Relaxed crystal structures

KCN (R3m), relaxed in HSE06:
{"group": "R3m", "cell": {"a": 5.437, "c": 7.053}, "sites": [["K", "3a", 0, 0, 0], ["C", "3a", 0, 0, 0.4316], ["N", "3a", 0, 0, 0.5969]]}

K2Pd(CN)4 (P21/c), relaxed in HSE06:
{"group": "P2_1/c", "cell": {"a": 4.429, "b": 7.796, "c": 13.578, "beta": 88.65}, "sites": [["Pd", "2a", 0, 0, 0], ["K", "4e", 0.7162, 0.5443, 0.1547], ["C", "4e", 0.1514, 0.222, 0.0503], ["N", "4e", 0.2368, 0.3541, 0.0768], ["C", "4e", 0.1595, 0.8775, 0.1157], ["N", "4e", 0.2485, 0.8015, 0.1824]]}

KAg(CN)2 (P-31c), relaxed in HSE06:
{"group": "P-31c", "cell": {"a": 7.56, "c": 17.64}, "sites": [["Ag", "6h", 0.1722, 0.3444, 0.25], ["K", "2b", 0, 0, 0], ["K", "4f", "1/3", "2/3", 0.5091], ["C", "12i", 0.276, 0.3406, 0.357], ["N", "12i", 0.3296, 0.3374, 0.4183]]}

Na2Pd(CN)4 (I-4), relaxed in HSE06:
{"group": "I-4", "cell": {"a": 7.539, "c": 7.484}, "sites": [["Pd", "2a", 0, 0, 0], ["Na", "2b", 0, 0, 0.5], ["Na", "2c", 0, 0.5, 0.25], ["C", "8g", 0.2242, 0.1364, -0.0167], ["N", "8g", 0.3533, 0.2149, -0.0435]]}

K2Pd(CN)4 (P-1), relaxed in HSE06:
{"group": "P-1", "cell": {"a": 4.416, "b": 7.883, "c": 7.748, "alpha": 71.15, "beta": 90.17, "gamma": 87.34}, "sites": [["Pd", "1a", 0, 0, 0], ["K", "2i", 0.2776, 0.5418, 0.7292], ["C", "2i", 0.1605, 0.1852, 0.0936], ["N", "2i", 0.2486, 0.2999, 0.1402], ["C", "2i", 0.8538, 0.1965, 0.7789], ["N", "2i", 0.7742, 0.3177, 0.6541]]}

Rb2Pd(CN)4 (P-1), relaxed in HSE06:
{"group": "P-1", "cell": {"a": 4.706, "b": 7.938, "c": 8.09, "alpha": 71.09, "beta": 91.29, "gamma": 85.43}, "sites": [["Pd", "1a", 0, 0, 0], ["Rb", "2i", 0.2742, 0.5514, 0.7288], ["C", "2i", 0.1661, 0.1789, 0.0881], ["N", "2i", 0.2564, 0.289, 0.1337], ["C", "2i", 0.8617, 0.1971, 0.784], ["N", "2i", 0.7853, 0.3175, 0.6612]]}

K2Pd(CN)4 (I41/amd), relaxed in HSE06:
{"group": "I4_1/amd", "origin": 2, "cell": {"a": 7.753, "c": 14.291}, "sites": [["K", "8e", 0, 0.25, 0.2473], ["Pd", "4a", 0, 0.75, 0.125], ["C", "16g", 0.181, 0.431, 0.875], ["N", "16g", 0.2866, 0.5366, 0.875]]}

Na2Pd(CN)4 (I41/a), relaxed in HSE06:
{"group": "I4_1/a", "origin": 1, "cell": {"a": 7.257, "c": 14.643}, "sites": [["Pd", "4a", 0, 0, 0], ["Na", "8e", 0, 0, 0.3914], ["C", "16f", 0.2261, 0.151, 0.0125], ["N", "16f", 0.3536, 0.238, 0.0323]]}

K2Pd(CN)4 (C2/m), relaxed in HSE06:
{"group": "C2/m", "cell": {"a": 8.69, "b": 7.741, "c": 7.049, "beta": 95.46}, "sites": [["K", "4i", 0.3191, 0, 0.5891], ["Pd", "2a", 0, 0, 0], ["C", "8j", 0.0611, 0.1785, 0.8196], ["N", "8j", 0.0991, 0.2753, 0.7078]]}

Na2Pd(CN)4 (P-1), relaxed in r2SCAN:
{"group": "P-1", "cell": {"a": 6.839, "b": 3.752, "c": 7.629, "alpha": 91.77, "beta": 74.32, "gamma": 91.48}, "sites": [["Pd", "1a", 0, 0, 0], ["Na", "2i", 0.2699, 0.2752, 0.4846], ["C", "2i", 0.8942, 0.1642, 0.7991], ["N", "2i", 0.8485, 0.2552, 0.6715], ["C", "2i", 0.2429, 0.8463, 0.8072], ["N", "2i", 0.3755, 0.7645, 0.6826]]}

K2Pt(CN)4 (P21/c), relaxed in HSE06:
{"group": "P2_1/c", "cell": {"a": 4.429, "b": 7.779, "c": 13.625, "beta": 88.65}, "sites": [["Pt", "2a", 0, 0, 0], ["K", "4e", 0.7131, 0.5439, 0.155], ["C", "4e", 0.1494, 0.2223, 0.0502], ["N", "4e", 0.234, 0.3548, 0.077], ["C", "4e", 0.1581, 0.878, 0.1154], ["N", "4e", 0.2462, 0.8024, 0.1822]]}

K2Pd(CN)4 (I41/amd), relaxed in PBE0:
{"group": "I4_1/amd", "origin": 2, "cell": {"a": 7.752, "c": 14.28}, "sites": [["K", "8e", 0, 0.25, 0.2473], ["Pd", "4a", 0, 0.75, 0.125], ["C", "16g", 0.1811, 0.4311, 0.875], ["N", "16g", 0.2866, 0.5366, 0.875]]}
